Relaxed structures: amorphous Ge42As13Se45

A learned potential made each cell by melting and quenching, and DFT then relaxed it at 0 K.

A cell of the glass, with its volume free (As12Ge41Se44), relaxed in r2SCAN+rVV10:
97
Lattice="13.8063 0 0 0 13.8063 0 0 0 13.8063" pbc="T T T"
As 6.108 8.61 0.185
Se 4.427 5.765 0.503
Ge 9.41 3.207 0.634
Se 11.701 6.009 0.654
Se 8.406 1.012 0.82
Se 9.63 10.34 0.77
Ge 4.62 13.401 0.757
Se 13.67 2.539 0.976
Ge 6.06 1.562 1.236
Ge 2.924 3.814 1.173
As 2.433 9.052 1.344
Ge 11.696 3.764 1.589
Se 6.337 11.941 1.666
Se 8.425 4.849 2.094
Ge 3.335 6.835 2.233
Ge 13.113 11.348 2.259
Ge 13.148 7.625 2.48
Se 1.7 5.298 2.853
Ge 1.711 10.914 2.883
Ge 3.357 12.92 2.922
Se 12.454 13.458 3.024
Ge 9.674 9.996 3.148
Se 5.676 2.599 3.336
As 12.016 9.65 3.535
As 9.801 1.625 3.836
Ge 7.897 3.221 3.809
Se 4.846 7.707 3.824
Se 2.219 1.019 3.899
Se 8.751 7.957 3.907
Ge 11.168 3.773 4.084
Se 8.663 11.946 4.11
Se 12.408 6.332 4.36
Se 1.244 9.427 4.739
Se 4.955 12.605 4.705
Ge 13.635 12.891 5.128
Se 13.286 3.069 5.286
Ge 3.18 8.208 5.432
Ge 10.545 7.557 5.566
Ge 3.577 0.42 5.771
Se 7.568 4.404 5.903
Ge 9.912 5.127 5.867
Ge 9.837 12.602 6.082
Ge 12.413 0.936 6.22
As 9.944 1.232 6.244
As 2.426 6.007 6.323
Se 11.931 11.616 6.531
Se 4.429 2.283 6.946
Se 4.394 9.639 6.86
Ge 6.926 1.942 7.236
As 0.243 6.669 7.301
Ge 9.669 9.7 7.333
Ge 13.147 4.345 7.42
Se 2.138 13.153 7.374
Se 10.83 4.234 7.936
Se 8.728 11.888 8.079
As 4.107 5.919 8.178
Se 7.84 7.946 8.181
Se 5.957 13.191 8.391
Ge 12.747 1.095 8.644
Ge 4.052 8.306 8.787
Se 0.411 2.94 9.015
Se 11.229 9.238 9.229
Ge 3.668 13.482 9.18
Se 6.554 2.968 9.535
Ge 1.015 6.726 9.626
Ge 9.844 6.984 9.575
Ge 6.257 8.945 9.67
Se 10.693 1.122 9.847
Se 13.685 12.96 9.758
Se 2.723 5.063 9.898
Ge 6.167 11.371 9.949
As 2.018 8.984 9.978
Ge 7.928 4.926 10.164
Ge 11.263 12.632 10.492
Se 3.074 1.329 10.798
Se 3.915 11.633 10.769
Se 12.879 6.202 10.937
Se 5.983 5.757 11.301
Ge 10.36 10.156 11.362
Ge 7.683 1.786 11.731
Se 7.921 11.8 11.656
Ge 6.842 7.885 11.796
Se 9.223 7.73 11.938
Ge 5.009 0.383 12.024
Ge 0.201 0.572 11.968
As 3.036 7.929 11.984
Se 9.375 3.72 12.097
Se 12.976 9.537 12.452
Se 11.686 13.283 12.929
Se 5.584 2.783 12.987
As 1.135 3.806 13.142
Ge 13.746 5.928 13.18
Se 1.5 12.598 13.164
Ge 0.992 8.176 13.354
As 3.999 9.799 13.36
Ge 13.229 11.607 13.657
Ge 7.405 10.672 13.8

A cell of the glass, with its volume free (As14Ge43Se46), relaxed in r2SCAN+rVV10:
103
Lattice="14.0459 0 0 0 14.0459 0 0 0 14.0459" pbc="T T T"
As 13.792 5.066 0.236
Ge 3.434 7.935 0.24
Se 4.234 13.728 0.228
Se 8.408 10.273 0.489
Ge 2.073 0.702 0.57
Ge 2.128 4.706 0.714
Se 4.757 9.87 0.764
Se 7.993 0.518 1.203
As 12.196 10.329 1.237
As 13.248 2.926 1.324
Ge 12.342 6.745 1.595
Se 0.672 13.083 1.628
As 1.614 2.655 2.009
Ge 7.519 6.367 2.034
As 4.811 2.977 2.107
Ge 10.314 3.067 2.052
As 2.923 6.497 2.183
Ge 11.105 12.331 2.47
Ge 5.18 5.474 2.618
Ge 6.86 11.01 2.709
Ge 7.022 2.065 2.777
Se 11.09 5.252 3.014
As 12.018 8.814 3.148
Se 8.272 3.969 3.359
As 0.437 8.754 3.435
Se 7.279 8.605 3.66
Ge 1.535 12.864 3.842
Se 3.825 13.394 3.902
Se 9.035 11.579 3.987
Se 3.582 9.624 4.33
Se 10.959 1.006 4.446
Se 0.697 4.85 4.366
Ge 5.157 11.492 4.579
Se 12.106 11.323 4.692
Se 6.902 0.731 4.805
Ge 0.435 10.848 4.791
Ge 5.326 8.17 4.931
Se 0.596 0.819 4.956
Ge 9.061 13.786 5.046
Ge 12.36 4.327 5.108
Se 4.946 5.849 5.058
Ge 0.27 7.057 5.255
Ge 12.486 13.721 5.908
Se 12.143 6.617 6.083
Ge 2.007 4.625 6.835
Ge 1.936 1.815 6.891
As 4.264 0.773 6.997
Se 1.082 11.065 7.03
Se 8.001 5.984 7.063
Se 1.775 7.426 7.053
Ge 5.851 11.763 7.056
Se 5.554 9.04 7.259
Se 9.501 13.335 7.321
Ge 13.701 9.069 7.367
Ge 7.689 8.165 7.937
Se 9.535 9.645 7.871
Se 10.478 3.374 8.042
Se 13.925 4.36 8.117
Se 3.85 12.732 8.069
Ge 12.403 0.569 8.361
Ge 7.327 13.469 8.433
Se 0.832 0.697 8.938
Ge 4.924 2.088 9.023
Se 4.052 4.372 9.008
Ge 9.136 5.096 8.994
Se 12.059 12.318 9.12
As 7.361 2.152 9.425
Ge 0.544 2.93 9.85
Se 13.196 9.021 9.752
Se 10.857 6.481 9.891
As 10.92 2.03 9.985
Ge 9.826 8.632 10.059
Se 7.49 7.959 10.345
Ge 13.743 11.265 10.419
As 4.384 7.859 10.484
Se 2.094 11.351 10.49
Se 7.635 4.27 10.647
Se 8.041 12.709 10.663
Ge 1.924 8.571 10.796
Se 3.787 1.105 10.9
Ge 2.646 3.754 10.859
Ge 5.816 9.88 10.907
Se 1.417 5.93 11.131
As 12.64 3.274 11.297
Ge 7.518 0.82 11.526
Se 10.569 10.243 11.592
Ge 13.106 5.812 11.88
Se 0.966 0.822 12.508
Ge 4.602 6.689 12.55
Se 13.387 11.633 12.694
Ge 5.343 1.167 12.756
Ge 3.747 4.435 12.939
Se 11.155 0.078 13.135
Ge 1.807 11.327 13.059
Ge 12.927 1.73 13.21
Ge 9.199 1.508 13.314
Ge 6.56 9.289 13.296
Se 1.365 8.748 13.366
Se 6.88 6.841 13.484
Se 9.827 3.751 13.689
Ge 10.508 9.327 13.824
As 5.735 3.356 13.879
Se 10.647 6.972 13.887

A cell of the glass, with its volume free (As12Ge41Se44), relaxed in r2SCAN+rVV10:
97
Lattice="13.6384 0 0 0 13.6384 0 0 0 13.6384" pbc="T T T"
Se 9.168 2.496 0.046
Ge 6.902 3.553 0.103
Ge 7.027 6.018 0.154
As 0.943 11.431 0.16
Ge 0.21 9.035 0.292
Se 2.347 7.719 0.522
Se 3.378 0.874 0.583
Se 6.643 12.959 0.611
As 10.433 11.731 1.226
Se 5.035 6.077 1.738
Ge 8.196 8.009 1.691
Se 13.348 1.415 1.773
Se 10.241 6.349 1.754
Ge 5.289 0.77 2.037
As 4.55 10.667 2.067
Ge 8.586 13.021 2.111
Ge 8.667 1.804 2.312
As 12.593 9.023 2.33
Ge 2.206 11.339 2.388
Ge 2.013 1.263 2.469
As 6.443 2.912 2.464
Ge 12.752 6.536 2.521
Ge 9.318 10.093 2.813
Se 2.494 3.594 2.934
As 2.545 7.376 3.001
Ge 13.569 3.694 3.414
Ge 6.728 6.109 3.484
As 1.031 9.314 3.528
Ge 4.395 8.989 3.811
Ge 12.287 0.915 3.94
Se 10.389 2.38 3.926
Se 12.548 12.184 3.873
Se 7.971 11.761 3.995
As 2.287 13.157 4.158
As 4.756 13.208 4.175
As 6.603 8.378 4.643
Se 10.469 9.151 4.757
Se 12.734 6.349 5.034
Se 9.08 5.376 5.314
Se 13.606 2.149 5.445
Ge 3.234 3.537 5.441
Se 5.172 5.154 5.471
Ge 4.906 1.642 5.609
Se 3.476 10.335 5.617
Se 7.302 1.908 5.667
Ge 0.392 8.253 5.692
Ge 11.556 10.986 5.735
As 2.448 7.02 6.15
Ge 7.235 4.194 6.287
Se 10.138 12.55 6.784
As 6.313 7.861 7.053
Ge 7.901 9.868 7.137
Ge 4.016 8.635 7.218
Se 13.098 9.861 7.198
Se 6.169 11.852 7.267
Ge 9.909 5.436 7.559
Ge 2.692 0.188 8.022
Se 4.813 1.473 8.03
Se 11.859 4.259 8.043
Ge 1.942 5.679 8.133
Se 1.394 3.392 8.307
Se 10.102 7.636 8.345
Se 12.588 0.684 8.622
Se 7.904 4.451 8.662
Ge 4.224 11.88 8.855
Ge 0.594 12.26 9.026
Se 4.132 5.598 9.089
Ge 10.623 12.936 9.132
Se 8.64 0.692 9.225
Se 3.451 9.586 9.323
Ge 7.348 12.313 9.312
Se 0.677 7.118 9.509
Se 8.54 10.308 9.595
Ge 3.371 3.143 9.934
Ge 8.133 6.931 9.881
Ge 12.167 5.834 9.953
Se 2.017 0.426 10.544
Se 13.166 10.774 10.632
Ge 13.372 1.476 10.802
Se 5.562 12.478 10.849
Ge 2.932 6.51 11.196
Ge 13.487 4.043 11.277
Ge 11.185 11.882 11.353
Se 9.315 5.44 11.677
Se 5.701 6.505 11.81
Ge 6.052 9.003 11.76
Se 5.797 2.416 11.978
Se 2.159 4.236 12.069
Ge 7.627 0.761 12.225
Se 11.891 0.357 12.326
Se 12.267 8.154 12.298
Se 2.862 11.09 12.474
Ge 9.032 11.45 12.775
Se 8.349 9.034 13.033
Ge 11.092 6.157 13.12
Se 12.478 4.269 13.503
Ge 4.182 9.414 13.624

A cell of the glass, with its volume free (As14Ge43Se46), relaxed in r2SCAN+rVV10:
103
Lattice="14.0009 0 0 0 14.0009 0 0 0 14.0009" pbc="T T T"
As 6.488 3.704 0.126
Ge 10.01 13.84 0.242
Se 3.076 11.208 0.321
Se 12.406 12.678 0.321
Se 13.199 5.564 0.37
Ge 5.556 0.002 0.617
Se 11.334 2.437 0.736
As 7.511 1.58 0.765
Se 11.796 9.059 0.828
As 2.066 4.086 1.027
Ge 4.343 3.099 1.166
Se 1.437 8.094 1.439
Ge 3.996 9.072 1.533
Se 6.552 10.265 1.638
Ge 11.298 4.855 1.826
Se 0.659 0.845 1.98
Ge 2.503 6.127 2.388
Se 4.855 6.485 2.649
Ge 2.702 12.155 2.63
Ge 12.674 1.878 2.692
Se 13.587 11.127 2.867
Se 4.775 13.469 2.852
Ge 9.793 13.496 2.872
Ge 7.198 2.05 3.171
Se 8.24 7.325 3.326
Se 9.582 11.114 3.334
As 4.809 2.529 3.548
Se 12.897 4.041 3.581
Se 3.462 10.158 3.837
Se 8.819 3.588 3.911
Ge 5.913 11.293 3.898
Ge 0.616 13.179 3.87
Se 12.372 7.73 4.064
Se 7.851 0.01 4.22
Se 11.546 0.483 4.236
Ge 5.226 4.817 4.392
Se 1.84 6.606 4.724
Ge 12.844 9.962 4.767
Ge 7.19 8.916 4.895
Ge 9.952 6.838 5.115
Ge 7.611 5.333 5.189
Se 1.724 2.836 5.313
Ge 10.622 10.751 5.433
Ge 3.078 4.794 5.782
Ge 13.46 6.288 5.865
Ge 2.46 11.798 6.017
Se 4.343 0.1 6.245
Se 5.573 7.549 6.349
Se 9.248 8.941 6.421
As 0.335 10.2 6.649
Ge 2.479 1.414 7.067
Se 10.844 12.419 7.075
Se 4.098 10.535 7.354
Se 0.215 7.982 7.509
As 0.81 13.607 7.712
Se 6.643 4.246 7.794
Se 13.052 1.414 7.958
Ge 4.906 12.589 8.06
Ge 2.636 4.786 8.244
Se 7.251 12.58 8.192
Ge 12.918 11.706 8.252
Ge 6.177 6.571 8.426
Se 10.352 5.48 8.491
Se 9.387 1.758 8.807
Se 0.385 5.13 8.936
As 3.503 2.632 8.998
Ge 8.608 3.985 9.129
Ge 6.948 0.865 9.194
Se 11.076 9.167 9.37
As 7.674 8.248 9.473
Ge 13.845 2.89 9.614
Ge 4.018 6.255 9.598
Se 2.981 8.352 9.873
Ge 1.776 13.783 9.994
Ge 9.859 7.25 10.054
Se 4.09 13.239 10.225
As 1.863 2.109 10.747
Ge 12.637 10.384 10.833
Se 11.182 13.361 10.757
Se 12.084 3.4 11.183
Ge 8.555 11.914 11.188
Se 7.905 4.351 11.345
Ge 9.836 1.417 11.415
Se 7.469 0.139 11.579
Se 13.776 8.008 11.597
Se 6.159 10.718 11.743
Ge 5.798 3.02 11.756
As 4.303 5.233 11.817
Ge 6.911 8.328 11.814
Se 0.818 12.555 11.778
As 3.451 8.892 12.162
Ge 12.933 13.99 12.327
As 10.031 6.378 12.386
As 1.963 5.029 12.704
Ge 13.398 2.468 13.097
As 5.052 7.287 13.079
Ge 1.668 7.487 13.08
Ge 12.138 7.339 13.238
Ge 11.373 10.747 13.159
Se 8.762 8.206 13.314
Se 9.093 11.512 13.672
Se 3.677 1.18 13.796
Ge 5.503 11.588 13.962

A cell of the glass, with its volume free (As12Ge41Se44), relaxed in r2SCAN+rVV10:
97
Lattice="13.7981 0 0 0 13.7981 0 0 0 13.7981" pbc="T T T"
Se 8.806 10.932 0.024
Ge 13.676 11.869 0.043
Ge 11.976 7.126 0.367
Ge 12.52 2.316 0.583
Se 0.654 7.714 0.651
As 5.849 5.793 0.842
As 3.021 0.862 0.865
Se 2.966 10.533 1.143
Se 12.021 10.852 1.463
Ge 4.316 8.648 1.672
Ge 1.294 13.135 1.725
Se 1.776 4.586 1.76
As 6.924 0.315 1.873
Ge 6.239 2.628 2.03
Se 6.308 9.866 2.125
Se 4.68 13.279 2.11
Se 8.493 3.488 2.259
Ge 3.994 5.284 2.433
Se 13.319 0.717 2.73
As 0.01 8.133 2.96
Se 8.188 7.205 3.09
Se 12.299 4.359 3.306
Ge 12.233 12.387 3.257
Ge 0.428 5.789 3.38
Se 3.862 7.369 3.61
As 4.593 3.268 3.728
Ge 8.491 5.013 4.097
Ge 1.906 12.428 4.063
Se 10.097 12.994 4.147
Ge 5.759 11.991 4.615
Se 13.715 11.29 4.782
Se 10.72 9.4 4.851
Se 3.479 10.792 4.916
Ge 6.289 4.443 5.107
Ge 8.617 8.294 5.106
Ge 10.853 5.048 5.253
Ge 8.572 1.417 5.612
Se 1.502 5.269 5.599
Se 2.143 0.354 5.732
Ge 4.68 1.278 5.848
Se 6.871 9.861 5.813
Se 10.741 2.634 6.042
Ge 10.202 11.445 5.98
Se 5.095 6.063 6.405
Ge 1.778 7.655 6.613
Se 6.96 2.965 6.848
Ge 13.093 5.185 6.871
Se 13.098 7.66 7.007
Se 5.536 12.978 6.989
Ge 3.117 12.227 7.176
As 8.714 7.053 7.251
As 8.237 11.009 7.432
Se 11.972 12.162 7.455
Se 8.638 0.559 8.095
Ge 4.144 2.326 8.123
As 9.713 9.087 8.252
Ge 9.793 2.89 8.42
Ge 4.45 4.844 8.407
Se 4.843 8.666 8.534
Ge 2.367 6.239 8.718
Ge 6.887 7.394 8.941
Ge 10.721 13.564 8.933
Se 0.488 4.607 9.077
Se 2.132 1.572 9.314
Ge 12.645 8.631 9.466
Se 0.853 10.139 9.464
Se 11.786 1.72 9.589
Se 5.648 1.55 9.841
Se 10.703 5.744 9.855
Se 6.212 5.367 9.992
As 8.274 8.944 10.299
Se 5.473 11.806 10.302
Ge 13.315 6.368 10.515
Se 10.077 11.99 10.62
Ge 4.631 9.618 10.726
Ge 3.65 1.482 11.117
Se 2.164 6.833 11.095
Ge 2.189 9.262 11.194
Ge 9.847 7.435 11.391
Ge 10.578 4.277 11.997
Ge 12.759 13.539 12.086
Se 11.631 8.796 12.226
As 6.125 8.538 12.346
Se 3.57 3.542 12.396
Se 7.527 2.691 12.463
As 3.042 13.339 12.55
Se 12.912 5.198 12.64
Ge 5.359 12.591 12.565
Ge 9.136 12.954 12.592
Se 0.433 1.653 12.851
Se 9.096 6.033 13.11
Ge 7.11 0.447 13.162
As 4.336 7.27 13.463
Ge 1.253 9.837 13.455
Ge 5.615 3.589 13.608
Se 10.922 0.271 13.742
Ge 6.44 10.614 13.672

A cell of the glass, with its volume free (As14Ge43Se46), relaxed in r2SCAN+rVV10:
103
Lattice="14.0252 0 0 0 14.0252 0 0 0 14.0252" pbc="T T T"
Se 6.657 1.54 0.21
Ge 4.686 5.248 0.342
Se 4.429 11.087 0.554
Se 8.616 12.225 0.62
As 2.353 4.652 0.893
Se 0.697 8.644 0.91
Ge 1.416 0.295 1.293
As 11.296 1.219 1.42
Se 11.098 8.719 1.366
Ge 7.331 13.92 1.814
Se 7.66 8.505 1.873
Se 12.325 3.353 1.99
Ge 8.48 4.486 2.029
As 6.13 5.364 2.378
Ge 13.067 7.479 2.39
Ge 8.512 10.622 2.441
Se 12.478 11.856 2.543
Ge 5.226 12.681 2.586
Ge 13.151 0.247 2.781
Ge 9.364 0.777 2.967
As 5.155 3.284 3.226
Ge 5.625 8.931 3.24
Se 2.384 1.071 3.354
Ge 2.702 4.141 3.366
Se 9.595 6.029 3.617
Se 3.029 6.704 3.694
Se 2.228 11.238 3.664
Ge 10.497 11.219 3.854
Se 6.675 11.218 3.964
Se 8.439 2.767 4.056
Ge 12.408 3.26 4.358
Ge 14.015 11.339 4.451
Se 13.501 8.923 4.595
Ge 3.482 13.289 4.553
Se 9.61 13.246 4.793
Se 13.69 5.218 4.919
Ge 10.225 4.17 4.954
Se 12.882 1.098 5.134
Ge 4.427 6.316 5.524
Se 6.472 7.693 5.484
Ge 5.109 3.949 5.559
Ge 2.437 9.35 5.733
Ge 11.682 10.1 5.797
Se 3.11 2.861 6.201
Se 4.509 10.728 6.634
Se 10.261 8.485 6.738
Ge 13.195 11.947 6.861
Se 6.027 0.105 6.956
Se 2.253 13.619 7.039
Ge 12.748 5.221 7.117
Se 6.809 3.998 7.292
As 10.288 5.055 7.261
Se 9.703 1.29 7.361
Se 3.436 7.212 7.535
Ge 5.423 8.654 7.524
Se 0.916 10.287 7.63
Ge 3.951 1.199 7.728
Ge 7.432 1.745 7.819
Se 0.015 3.352 7.808
Se 13.541 7.025 8.418
Ge 2.91 11.659 8.493
Ge 10.356 3.105 8.78
Ge 11.498 8.178 8.786
Se 7.715 10.597 8.955
As 2.876 4.437 9.509
Se 13.442 0.346 9.638
Ge 12.706 2.592 9.564
As 11.934 10.45 9.602
Ge 6.755 8.46 9.698
Se 9.747 6.855 9.771
As 2.94 2.072 9.969
Se 7.171 1.836 10.244
Se 9.898 13.169 10.18
Ge 9.628 10.85 10.31
As 4.975 5.476 10.426
As 8.762 3.685 10.643
Se 4.613 9.522 10.742
Se 1.53 7.291 11.26
Se 6.064 12.799 11.351
Se 13.412 3.883 11.528
Ge 3.864 7.39 11.613
Se 1.311 10.635 11.564
As 2.169 12.859 11.629
Ge 8.362 0.043 11.841
Ge 1.762 4.876 11.76
Ge 0.04 0.059 11.923
Ge 9.992 7.507 12.048
Ge 12.952 10.664 11.954
As 4.014 2.319 12.111
Se 10.025 2.648 12.371
As 5.679 4.13 12.35
Se 12.284 6.985 12.378
Se 9.411 9.795 12.49
Ge 6.196 10.6 12.725
Ge 5.044 0.263 13
Se 12.426 12.724 12.991
As 13.896 2.134 13.221
Se 8.412 6.148 13.169
Ge 12.751 8.923 13.719
Se 4.629 7.573 13.846
Ge 2.227 2.376 13.984
Ge 10.211 4.641 14.017
Ge 3.126 13.055 13.96
